Relaxed structures from a DFT study of SiH4 adsorbed on Ni-terminated δ-Ni2Si(100) (axes b < a < c) precovered with 1.9 (EtCp) per nm²

They can include metastable forms and reference structures, such as a clean host or a free molecule. Learned potentials proposed many of the starting structures, and made any amorphous part.

A slab (C21H31Ni72Si37), relaxed in rev-vdW-DF2 with the first 48 atoms held:
161
Lattice="13.1821 0 0 -5.6624 11.904 0 0 0 27.5" pbc="T T F"
Ni -0.02 1.707 6
Ni 10.021 3.691 6
Ni 6.881 5.675 6
Ni 3.74 7.659 6
Ni 0.599 9.643 6
Ni -2.542 11.627 6
Ni 4.464 1.849 6.646
Ni 1.323 3.833 6.646
Ni -1.818 5.817 6.646
Ni 8.223 7.801 6.646
Ni 5.083 9.785 6.646
Ni 1.942 11.769 6.646
Si 8.826 1.8 6.872
Si 5.686 3.784 6.872
Si 2.545 5.768 6.872
Si -0.596 7.752 6.872
Si -3.737 9.736 6.872
Si 6.305 11.72 6.872
Si 2.235 1.8 7.232
Si -0.905 3.784 7.232
Si 9.136 5.768 7.232
Si 5.995 7.752 7.232
Si 2.854 9.736 7.232
Si -0.286 11.72 7.232
Ni 11.055 1.849 7.459
Ni 7.914 3.833 7.459
Ni 4.773 5.817 7.459
Ni 1.632 7.801 7.459
Ni -1.508 9.785 7.459
Ni -4.649 11.769 7.459
Ni 6.571 1.707 8.104
Ni 3.43 3.691 8.104
Ni 0.289 5.675 8.104
Ni -2.851 7.659 8.104
Ni 7.19 9.643 8.104
Ni 4.049 11.627 8.104
Ni 3.47 0.277 8.508
Ni 0.33 2.261 8.508
Ni 10.371 4.245 8.508
Ni 7.23 6.229 8.508
Ni 4.09 8.213 8.508
Ni 0.949 10.197 8.508
Ni 12.169 0.135 9.154
Ni 9.028 2.119 9.154
Ni 5.887 4.103 9.154
Ni 2.747 6.087 9.154
Ni -0.394 8.071 9.154
Ni -3.535 10.055 9.154
Si 1.513 4.141 9.246
Si 4.676 2.163 9.336
Si -1.621 6.145 9.338
Si 8.436 8.118 9.327
Si 5.276 10.095 9.255
Si 7.802 0.194 9.355
Si 8.114 4.144 9.727
Si -1.306 10.102 9.712
Si 1.213 0.141 9.787
Si 11.217 2.143 9.79
Si 4.967 6.101 9.779
Si 1.795 8.102 9.788
Ni 2.422 2.08 9.876
Ni -0.736 4.076 9.881
Ni 9.338 6.084 9.941
Ni 6.187 8.036 9.877
Ni 3.027 10.029 9.887
Ni 5.58 0.134 9.951
Ni 3.749 4.184 10.539
Ni 7.526 10.139 10.547
Ni 10.005 0.237 10.563
Ni 6.962 2.293 10.635
Ni 0.586 6.193 10.552
Ni -2.46 8.266 10.644
Ni 0.008 1.74 11.062
Ni 9.951 3.72 11.088
Ni 6.94 5.649 11.063
Ni 3.758 7.698 11.066
Ni 0.52 9.693 11.084
Ni -2.471 11.565 11.083
Ni 1.294 3.803 11.442
Ni 5.068 9.748 11.453
Ni 4.426 1.824 11.576
Ni -1.819 5.783 11.577
Ni 8.205 7.79 11.561
Ni 1.944 11.75 11.605
Si 2.502 5.721 11.945
Si 5.635 3.706 12.037
Si 6.276 11.657 11.954
Si -3.767 9.659 12.132
Si 8.781 1.731 12.186
Si 2.227 1.788 12.185
Ni 11.036 1.827 12.229
Si -0.915 3.772 12.19
Ni 4.77 5.784 12.219
Si -0.652 7.675 12.152
Si 6.001 7.732 12.181
Ni 1.599 7.795 12.231
Si 2.847 9.728 12.194
Ni -4.645 11.739 12.233
Si 9.126 5.755 12.254
Si -0.286 11.722 12.28
Ni 7.886 3.842 12.599
Ni -1.499 9.787 12.688
Ni 3.321 3.748 12.949
Ni 6.558 1.694 13.036
Ni 0.377 5.61 12.979
Ni -2.877 7.626 13.012
Ni 7.123 9.678 12.962
Ni 4.162 11.544 12.992
H -1.195 10.285 14.139
C 3.033 5.138 14.549
H -3.042 7.415 14.548
H 0.137 2.022 14.649
H 10.538 4.132 14.598
C 1.76 5.916 14.572
H 4.117 7.818 14.568
C 6.825 11.073 14.57
C 5.52 11.792 14.6
C 6.468 2.986 14.717
C 7.615 3.901 14.663
Si -2.096 8.881 14.72
H 5.439 3.338 14.762
H 7.474 4.977 14.813
H 3.988 5.615 14.766
H 1.757 6.979 14.823
H -5.419 11.588 14.767
H 11.133 0.943 14.875
C 2.711 3.795 14.939
C 0.722 5 14.956
C 6.572 9.713 14.953
C 4.525 10.816 14.95
C 5.166 9.553 15.14
C 6.927 1.726 15.187
C 1.302 3.708 15.153
H 3.417 3.059 15.328
C 8.734 3.181 15.255
H 7.328 9.015 15.32
H 3.521 11.024 15.325
H -0.257 5.285 15.351
H 6.29 0.912 15.536
C 8.322 1.89 15.532
C 10.075 3.774 15.538
C 4.477 8.29 15.511
H 2.207 1.023 15.626
C 0.574 2.48 15.566
H 6.181 6.931 15.644
H -1.023 8.341 15.616
H -3.048 9.639 15.596
H 10.737 2.986 15.934
H 8.957 1.116 15.96
H 3.563 8.528 16.084
H -0.29 2.766 16.188
H 9.381 5.754 16.152
C 1.442 1.45 16.295
C 5.359 7.301 16.277
C 10.008 4.937 16.539
H 4.779 6.432 16.616
H 0.83 0.621 16.675
H -2.174 5.354 16.735
H 1.957 1.907 17.153
H 5.803 7.774 17.166
H 9.581 4.605 17.497

A slab (C21H31Ni72Si37), relaxed in rev-vdW-DF2 with the first 48 atoms held:
161
Lattice="13.1821 0 0 -5.6624 11.904 0 0 0 27.5" pbc="T T F"
Ni -0.02 1.707 6
Ni 10.021 3.691 6
Ni 6.881 5.675 6
Ni 3.74 7.659 6
Ni 0.599 9.643 6
Ni -2.542 11.627 6
Ni 4.464 1.849 6.646
Ni 1.323 3.833 6.646
Ni -1.818 5.817 6.646
Ni 8.223 7.801 6.646
Ni 5.083 9.785 6.646
Ni 1.942 11.769 6.646
Si 8.826 1.8 6.872
Si 5.686 3.784 6.872
Si 2.545 5.768 6.872
Si -0.596 7.752 6.872
Si -3.737 9.736 6.872
Si 6.305 11.72 6.872
Si 2.235 1.8 7.232
Si -0.905 3.784 7.232
Si 9.136 5.768 7.232
Si 5.995 7.752 7.232
Si 2.854 9.736 7.232
Si -0.286 11.72 7.232
Ni 11.055 1.849 7.459
Ni 7.914 3.833 7.459
Ni 4.773 5.817 7.459
Ni 1.632 7.801 7.459
Ni -1.508 9.785 7.459
Ni -4.649 11.769 7.459
Ni 6.571 1.707 8.104
Ni 3.43 3.691 8.104
Ni 0.289 5.675 8.104
Ni -2.851 7.659 8.104
Ni 7.19 9.643 8.104
Ni 4.049 11.627 8.104
Ni 3.47 0.277 8.508
Ni 0.33 2.261 8.508
Ni 10.371 4.245 8.508
Ni 7.23 6.229 8.508
Ni 4.09 8.213 8.508
Ni 0.949 10.197 8.508
Ni 12.169 0.135 9.154
Ni 9.028 2.119 9.154
Ni 5.887 4.103 9.154
Ni 2.747 6.087 9.154
Ni -0.394 8.071 9.154
Ni -3.535 10.055 9.154
Si 1.515 4.141 9.24
Si 5.277 10.09 9.241
Si -1.623 6.145 9.32
Si 8.435 8.118 9.319
Si 7.803 0.19 9.351
Si 4.672 2.168 9.35
Si -1.313 10.094 9.709
Si 1.22 0.149 9.778
Si 11.234 2.141 9.771
Si 8.098 4.127 9.771
Si 4.96 6.104 9.772
Si 1.8 8.108 9.779
Ni 5.571 0.124 9.893
Ni 2.429 2.09 9.884
Ni -0.733 4.084 9.872
Ni 9.335 6.083 9.923
Ni 6.191 8.036 9.874
Ni 3.032 10.035 9.887
Ni 7.542 10.144 10.547
Ni 10.012 0.238 10.571
Ni 6.888 2.213 10.639
Ni 3.769 4.185 10.573
Ni 0.59 6.208 10.551
Ni -2.461 8.274 10.65
Ni 0.026 1.753 11.054
Ni 10.054 3.748 11.064
Ni 6.916 5.73 11.065
Ni 3.762 7.717 11.057
Ni 0.538 9.702 11.084
Ni -2.46 11.597 11.084
Ni 1.293 3.828 11.436
Ni 5.089 9.756 11.438
Ni 4.471 1.853 11.621
Ni -1.806 5.826 11.562
Ni 8.227 7.815 11.559
Ni 1.946 11.778 11.623
Si 2.498 5.744 11.934
Si 6.304 11.668 11.928
Si 8.838 1.743 12.043
Si 5.626 3.765 12.057
Si -0.641 7.706 12.148
Si -3.756 9.677 12.139
Si 2.233 1.825 12.191
Ni 11.073 1.833 12.238
Si -0.898 3.804 12.178
Ni 7.892 3.805 12.211
Ni 4.754 5.827 12.249
Si 9.142 5.774 12.227
Ni 1.615 7.818 12.235
Si 6.013 7.766 12.181
Si 2.879 9.743 12.194
Si -0.297 11.697 12.158
Ni -4.625 11.761 12.233
Ni -1.491 9.811 12.7
Ni 3.27 3.802 12.999
Ni 0.37 5.651 12.975
Ni -2.865 7.641 13.026
Ni 7.138 9.706 12.966
Ni 4.224 11.531 13.004
Ni 6.545 1.642 13.263
H -1.192 10.292 14.161
H 0.023 2.043 14.568
H 9.908 3.441 14.592
C 2.917 5.096 14.635
C 1.703 5.957 14.617
H -3.022 7.417 14.566
H 4.178 7.782 14.563
C 6.851 11.078 14.595
C 5.533 11.772 14.637
Si -2.084 8.891 14.732
H 7.731 4.768 14.777
H 1.761 7.025 14.839
H -5.398 11.608 14.784
H 11.134 0.917 14.936
H 3.888 5.509 14.906
C 6.641 0.48 15.005
H 4.417 0.863 14.954
C 5.431 1.258 14.994
C 2.481 3.77 14.97
C 0.591 5.122 14.973
C 6.627 9.711 14.966
C 4.558 10.771 14.974
H 1.041 11.297 14.977
C 7.737 1.39 15.111
C 5.808 2.63 15.076
H 5.138 3.485 15.108
C 1.062 3.788 15.15
H 8.787 1.124 15.159
C 7.232 2.722 15.174
C 5.225 9.518 15.151
H -0.383 5.473 15.326
H 7.399 9.021 15.312
H 3.109 2.972 15.367
H 3.561 10.952 15.38
C 0.219 2.616 15.503
C 7.997 3.975 15.5
H 6.289 6.894 15.525
C 4.566 8.234 15.506
C 9.513 3.802 15.556
H -1.005 8.358 15.627
H -3.033 9.646 15.615
H -0.766 2.971 15.848
H 10 4.764 15.772
H 3.671 8.439 16.12
H 1.763 1.207 16.161
C 5.492 7.235 16.205
H 9.804 3.087 16.343
C 0.85 1.687 16.548
H 7.63 4.336 16.48
H 4.935 6.35 16.546
H 0.152 0.887 16.832
H 5.967 7.688 17.088
H 1.12 2.244 17.457

A slab (C21H31Ni72Si37), relaxed in rev-vdW-DF2 with the first 48 atoms held:
161
Lattice="13.1821 0 0 -5.6624 11.904 0 0 0 27.5" pbc="T T F"
Ni -0.02 1.707 6
Ni 10.021 3.691 6
Ni 6.881 5.675 6
Ni 3.74 7.659 6
Ni 0.599 9.643 6
Ni -2.542 11.627 6
Ni 4.464 1.849 6.646
Ni 1.323 3.833 6.646
Ni -1.818 5.817 6.646
Ni 8.223 7.801 6.646
Ni 5.083 9.785 6.646
Ni 1.942 11.769 6.646
Si 8.826 1.8 6.872
Si 5.686 3.784 6.872
Si 2.545 5.768 6.872
Si -0.596 7.752 6.872
Si -3.737 9.736 6.872
Si 6.305 11.72 6.872
Si 2.235 1.8 7.232
Si -0.905 3.784 7.232
Si 9.136 5.768 7.232
Si 5.995 7.752 7.232
Si 2.854 9.736 7.232
Si -0.286 11.72 7.232
Ni 11.055 1.849 7.459
Ni 7.914 3.833 7.459
Ni 4.773 5.817 7.459
Ni 1.632 7.801 7.459
Ni -1.508 9.785 7.459
Ni -4.649 11.769 7.459
Ni 6.571 1.707 8.104
Ni 3.43 3.691 8.104
Ni 0.289 5.675 8.104
Ni -2.851 7.659 8.104
Ni 7.19 9.643 8.104
Ni 4.049 11.627 8.104
Ni 3.47 0.277 8.508
Ni 0.33 2.261 8.508
Ni 10.371 4.245 8.508
Ni 7.23 6.229 8.508
Ni 4.09 8.213 8.508
Ni 0.949 10.197 8.508
Ni 12.169 0.135 9.154
Ni 9.028 2.119 9.154
Ni 5.887 4.103 9.154
Ni 2.747 6.087 9.154
Ni -0.394 8.071 9.154
Ni -3.535 10.055 9.154
Si 1.516 4.144 9.249
Si 7.804 0.195 9.343
Si 4.681 2.162 9.331
Si -1.623 6.149 9.345
Si 8.433 8.119 9.333
Si 5.276 10.095 9.255
Si 8.115 4.143 9.717
Si -1.312 10.095 9.725
Si 1.208 0.143 9.785
Si 11.215 2.146 9.793
Si 4.967 6.091 9.786
Si 1.79 8.093 9.793
Ni 5.578 0.127 9.949
Ni 2.43 2.084 9.858
Ni -0.734 4.081 9.871
Ni 9.333 6.083 9.944
Ni 6.181 8.03 9.886
Ni 3.025 10.026 9.888
Ni 7.494 10.141 10.543
Ni 10.02 0.223 10.554
Ni 6.966 2.303 10.649
Ni 3.749 4.176 10.551
Ni 0.579 6.183 10.567
Ni -2.477 8.254 10.648
Ni 0.011 1.76 11.046
Ni 9.942 3.741 11.089
Ni 6.944 5.622 11.075
Ni 3.746 7.67 11.059
Ni 0.517 9.676 11.093
Ni -2.468 11.597 11.072
Ni 1.3 3.8 11.442
Ni 5.049 9.733 11.438
Ni 4.454 1.835 11.569
Ni -1.829 5.804 11.589
Ni 8.189 7.782 11.565
Ni 1.927 11.749 11.579
Si 2.504 5.703 11.997
Si 6.281 11.689 12.027
Si 2.246 1.779 12.148
Si 5.662 3.705 12.096
Si -3.805 9.658 12.106
Si 8.779 1.715 12.188
Ni 11.024 1.836 12.217
Si -0.933 3.777 12.166
Ni 4.762 5.766 12.22
Si -0.652 7.68 12.17
Si 5.976 7.699 12.19
Ni 1.593 7.766 12.236
Si 2.81 9.697 12.176
Ni -4.647 11.74 12.206
Si 9.129 5.778 12.265
Si -0.285 11.728 12.279
Ni -1.535 9.789 12.614
Ni 7.918 3.85 12.675
Ni 7.022 9.652 12.917
Ni 4.115 11.473 12.92
Ni 3.337 3.721 12.968
Ni 0.379 5.575 12.999
Ni 6.564 1.707 13.06
Ni -2.866 7.634 13.061
H 0.012 1.837 14.309
H 7.056 9.511 14.434
H 3.91 11.286 14.419
H 6.147 5.659 14.483
Si 5.437 10.337 14.479
H 1.384 8.987 14.552
C 7.453 3.96 14.712
C 2.946 4.939 14.674
C 1.654 5.678 14.687
C -1.736 9.757 14.688
C 6.533 2.81 14.845
H 7.812 6.078 14.848
C -2.934 8.911 14.761
H -3.946 9.31 14.825
H -1.797 10.839 14.85
C 2.645 3.559 14.928
C 0.623 4.706 14.916
C 1.226 3.41 15.034
C 8.765 3.431 15.018
H 9.679 4.028 15.043
H 3.872 5.433 14.969
H 1.616 6.717 15.012
H 2.129 0.724 15.077
H 5.471 2.936 15.057
C 7.016 5.355 15.098
H 4.749 9.176 15.138
H 0.805 10.533 15.131
C 7.301 1.664 15.19
C -2.53 7.627 15.217
C -0.64 8.972 15.228
C 0.487 2.144 15.273
C 8.672 2.071 15.308
H 3.349 2.805 15.286
H -0.39 4.909 15.269
C 0.769 9.454 15.356
H 6.901 0.708 15.525
H 9.506 1.41 15.536
C -1.122 7.703 15.521
H -3.203 6.847 15.574
H 5.945 11.218 15.585
C 1.334 0.984 15.795
H 0.713 0.088 15.933
H -0.367 2.343 15.945
H -0.534 6.886 15.933
C 6.66 5.469 16.587
C 1.422 9.173 16.712
H 2.466 9.519 16.718
H 1.806 1.23 16.758
H 6.354 6.498 16.831
H 5.831 4.795 16.852
H 1.425 8.097 16.946
H 7.52 5.204 17.22
H 0.881 9.684 17.523

A slab (C21H31Ni72Si37), relaxed in rev-vdW-DF2 with the first 48 atoms held:
161
Lattice="13.1821 0 0 -5.6624 11.904 0 0 0 27.5" pbc="T T F"
Ni -0.02 1.707 6
Ni 10.021 3.691 6
Ni 6.881 5.675 6
Ni 3.74 7.659 6
Ni 0.599 9.643 6
Ni -2.542 11.627 6
Ni 4.464 1.849 6.646
Ni 1.323 3.833 6.646
Ni -1.818 5.817 6.646
Ni 8.223 7.801 6.646
Ni 5.083 9.785 6.646
Ni 1.942 11.769 6.646
Si 8.826 1.8 6.872
Si 5.686 3.784 6.872
Si 2.545 5.768 6.872
Si -0.596 7.752 6.872
Si -3.737 9.736 6.872
Si 6.305 11.72 6.872
Si 2.235 1.8 7.232
Si -0.905 3.784 7.232
Si 9.136 5.768 7.232
Si 5.995 7.752 7.232
Si 2.854 9.736 7.232
Si -0.286 11.72 7.232
Ni 11.055 1.849 7.459
Ni 7.914 3.833 7.459
Ni 4.773 5.817 7.459
Ni 1.632 7.801 7.459
Ni -1.508 9.785 7.459
Ni -4.649 11.769 7.459
Ni 6.571 1.707 8.104
Ni 3.43 3.691 8.104
Ni 0.289 5.675 8.104
Ni -2.851 7.659 8.104
Ni 7.19 9.643 8.104
Ni 4.049 11.627 8.104
Ni 3.47 0.277 8.508
Ni 0.33 2.261 8.508
Ni 10.371 4.245 8.508
Ni 7.23 6.229 8.508
Ni 4.09 8.213 8.508
Ni 0.949 10.197 8.508
Ni 12.169 0.135 9.154
Ni 9.028 2.119 9.154
Ni 5.887 4.103 9.154
Ni 2.747 6.087 9.154
Ni -0.394 8.071 9.154
Ni -3.535 10.055 9.154
Si 1.514 4.141 9.249
Si 4.675 2.163 9.336
Si -1.62 6.144 9.334
Si 8.435 8.119 9.328
Si 5.276 10.095 9.256
Si 7.802 0.194 9.356
Si 8.112 4.141 9.733
Si -1.308 10.1 9.715
Si 1.212 0.141 9.787
Si 11.219 2.143 9.788
Si 4.966 6.101 9.779
Si 1.797 8.101 9.787
Ni 5.577 0.132 9.945
Ni 2.423 2.081 9.877
Ni -0.735 4.075 9.882
Ni 9.338 6.084 9.935
Ni 6.187 8.036 9.878
Ni 3.028 10.03 9.889
Ni 3.75 4.185 10.543
Ni 7.527 10.139 10.55
Ni 10.005 0.238 10.562
Ni 6.952 2.286 10.625
Ni 0.59 6.192 10.553
Ni -2.462 8.265 10.645
Ni 0.007 1.74 11.064
Ni 9.957 3.725 11.08
Ni 6.94 5.653 11.061
Ni 3.759 7.701 11.066
Ni 0.524 9.69 11.078
Ni -2.474 11.566 11.081
Ni 1.293 3.805 11.447
Ni 5.072 9.749 11.455
Ni 4.424 1.828 11.578
Ni -1.819 5.784 11.572
Ni 8.207 7.79 11.563
Ni 1.94 11.745 11.606
Si 2.503 5.72 11.954
Si 6.277 11.661 11.953
Si 5.632 3.71 12.053
Si -0.65 7.675 12.145
Si -3.768 9.657 12.136
Si 8.775 1.72 12.184
Si 2.225 1.788 12.186
Ni 11.032 1.831 12.23
Si -0.918 3.777 12.193
Ni 4.77 5.788 12.217
Si 9.128 5.754 12.246
Si 6.003 7.735 12.184
Ni 1.602 7.796 12.232
Si 2.85 9.728 12.197
Ni -4.645 11.738 12.237
Si -0.29 11.725 12.267
Ni 7.887 3.828 12.572
Ni -1.498 9.784 12.674
Ni 6.551 1.704 13.032
Ni 3.319 3.751 12.958
Ni 0.373 5.618 12.98
Ni -2.875 7.62 13.014
Ni 7.127 9.682 12.969
Ni 4.162 11.542 12.989
H -1.172 10.269 14.122
H -0.041 2.129 14.561
C 7.532 3.84 14.615
C 3.009 5.096 14.579
C 1.768 5.922 14.591
H -3.019 7.4 14.555
H 4.128 7.827 14.566
C 6.841 11.082 14.578
C 5.537 11.803 14.592
H 7.295 4.903 14.727
Si -2.08 8.875 14.712
H 11.149 0.958 14.844
C 6.495 2.811 14.817
H 3.977 5.532 14.822
H 1.8 6.988 14.827
H -5.404 11.601 14.792
H 5.439 3.055 14.927
C 2.62 3.76 14.935
C 4.536 10.836 14.945
C 0.687 5.053 14.962
C 6.579 9.724 14.961
H 4.442 0.733 15.105
C 8.755 3.265 15.131
C 1.206 3.732 15.134
H 9.717 3.777 15.142
C 5.171 9.569 15.14
H 3.279 2.976 15.316
H -0.279 5.389 15.348
H 7.329 9.022 15.332
H 3.536 11.056 15.327
C 7.113 1.651 15.354
H 1.01 11.44 15.376
C 8.51 1.967 15.537
C 0.427 2.519 15.494
C 4.474 8.31 15.51
H -0.998 8.347 15.605
H -3.025 9.639 15.59
H 6.174 6.951 15.684
H 1.123 1.732 15.832
H 9.246 1.28 15.95
C 6.433 0.447 15.957
C 4.916 0.582 16.089
H 3.552 8.555 16.066
H -1.424 3.462 16.176
C 5.341 7.325 16.299
C -0.662 2.76 16.544
H -1.183 11.58 16.535
H 4.752 6.459 16.631
H 4.654 1.435 16.735
H 12.012 1.82 16.803
H 6.872 0.283 16.958
H 5.768 7.803 17.193
H -0.234 3.18 17.466

A slab (C21H31Ni72Si37), relaxed in rev-vdW-DF2 with the first 48 atoms held:
161
Lattice="13.1821 0 0 -5.6624 11.904 0 0 0 27.5" pbc="T T F"
Ni -0.02 1.707 6
Ni 10.021 3.691 6
Ni 6.881 5.675 6
Ni 3.74 7.659 6
Ni 0.599 9.643 6
Ni -2.542 11.627 6
Ni 4.464 1.849 6.646
Ni 1.323 3.833 6.646
Ni -1.818 5.817 6.646
Ni 8.223 7.801 6.646
Ni 5.083 9.785 6.646
Ni 1.942 11.769 6.646
Si 8.826 1.8 6.872
Si 5.686 3.784 6.872
Si 2.545 5.768 6.872
Si -0.596 7.752 6.872
Si -3.737 9.736 6.872
Si 6.305 11.72 6.872
Si 2.235 1.8 7.232
Si -0.905 3.784 7.232
Si 9.136 5.768 7.232
Si 5.995 7.752 7.232
Si 2.854 9.736 7.232
Si -0.286 11.72 7.232
Ni 11.055 1.849 7.459
Ni 7.914 3.833 7.459
Ni 4.773 5.817 7.459
Ni 1.632 7.801 7.459
Ni -1.508 9.785 7.459
Ni -4.649 11.769 7.459
Ni 6.571 1.707 8.104
Ni 3.43 3.691 8.104
Ni 0.289 5.675 8.104
Ni -2.851 7.659 8.104
Ni 7.19 9.643 8.104
Ni 4.049 11.627 8.104
Ni 3.47 0.277 8.508
Ni 0.33 2.261 8.508
Ni 10.371 4.245 8.508
Ni 7.23 6.229 8.508
Ni 4.09 8.213 8.508
Ni 0.949 10.197 8.508
Ni 12.169 0.135 9.154
Ni 9.028 2.119 9.154
Ni 5.887 4.103 9.154
Ni 2.747 6.087 9.154
Ni -0.394 8.071 9.154
Ni -3.535 10.055 9.154
Si 7.802 0.176 9.263
Si 4.666 2.17 9.345
Si 1.519 4.144 9.263
Si 8.42 8.112 9.265
Si -1.615 6.138 9.353
Si 5.286 10.107 9.351
Si 1.187 0.156 9.78
Si 11.241 2.131 9.781
Si 8.09 4.124 9.78
Si 4.962 6.101 9.78
Si 1.808 8.091 9.78
Si -1.321 10.068 9.78
Ni 5.555 0.114 9.887
Ni 2.428 2.089 9.89
Ni -0.727 4.082 9.892
Ni 9.329 6.058 9.893
Ni 6.175 8.051 9.893
Ni 3.047 10.025 9.89
Ni 10.071 0.214 10.576
Ni 6.861 2.243 10.573
Ni 3.793 4.183 10.572
Ni 0.579 6.213 10.574
Ni -2.488 8.151 10.577
Ni 7.477 10.182 10.576
Ni 0.015 1.764 11.06
Ni 10.056 3.745 11.059
Ni 6.918 5.734 11.06
Ni 3.774 7.711 11.057
Ni 0.633 9.695 11.061
Ni -2.511 11.678 11.056
Ni 1.315 3.819 11.467
Ni 8.217 7.79 11.47
Ni 1.931 11.753 11.464
Ni 4.465 1.852 11.607
Ni -1.814 5.821 11.619
Ni 5.085 9.788 11.616
Si 2.529 5.736 11.936
Si -3.755 9.71 11.937
Si 8.805 1.767 11.951
Si 2.244 1.816 12.201
Ni 11.065 1.831 12.247
Si -0.891 3.796 12.202
Ni 7.894 3.837 12.245
Ni 4.788 5.8 12.248
Si 9.144 5.788 12.205
Si 6.01 7.767 12.204
Si 2.86 9.75 12.198
Si -0.278 11.732 12.193
Si 5.626 3.685 12.265
Si -0.656 7.655 12.272
Ni 1.614 7.803 12.252
Ni -1.497 9.769 12.252
Si 6.24 11.621 12.277
Ni -4.672 11.775 12.251
Ni 6.677 1.651 13.004
Ni 3.34 3.768 13.005
Ni 0.409 5.621 13.008
Ni -2.947 7.747 13.016
Ni 7.309 9.592 13.014
Ni 3.946 11.703 13.012
H 0.746 9.942 14.505
C 9.274 1.15 14.639
C 8.013 1.936 14.637
H 0.28 1.983 14.575
C 3.059 5.134 14.614
C 1.814 5.947 14.607
H 7.065 6.04 14.555
C -3.235 9.159 14.629
C -4.507 9.93 14.632
H 1.846 7.015 14.824
H -2.282 9.646 14.846
H 10.227 1.624 14.874
H 8.019 2.999 14.877
H 4.022 5.593 14.852
H -4.512 10.997 14.865
C 6.956 1.03 14.982
C 2.682 3.799 14.987
C 0.739 5.076 14.99
C -3.56 7.81 15
C 7.632 9.013 14.993
C 3.268 11.706 14.99
C 1.263 3.759 15.176
C 8.206 7.714 15.175
C 1.849 11.627 15.157
H 5.968 1.313 15.355
H 3.357 3.032 15.376
H -0.235 5.403 15.364
H -2.848 7.074 15.379
H 6.646 9.289 15.378
H 3.968 10.956 15.365
C 0.479 2.543 15.519
C 7.444 6.481 15.507
C 1.067 10.403 15.469
H -1.526 3.401 15.567
H 9.087 5.051 15.641
H 2.706 8.988 15.741
H 0.13 10.691 15.977
H 1.106 1.868 16.128
H 6.539 6.757 16.077
C -0.852 2.822 16.219
C 8.251 5.42 16.257
C 1.823 9.356 16.288
H 11.823 1.881 16.476
H 7.618 4.558 16.512
H 1.178 8.492 16.502
H -0.705 3.391 17.149
H 8.67 5.821 17.192
H 2.167 9.77 17.248
H 2.839 6.033 17.543
H 0.47 6.339 18.033
H 1.529 4.188 18.451
Si 1.727 5.665 18.462
H 2.064 6.102 19.847
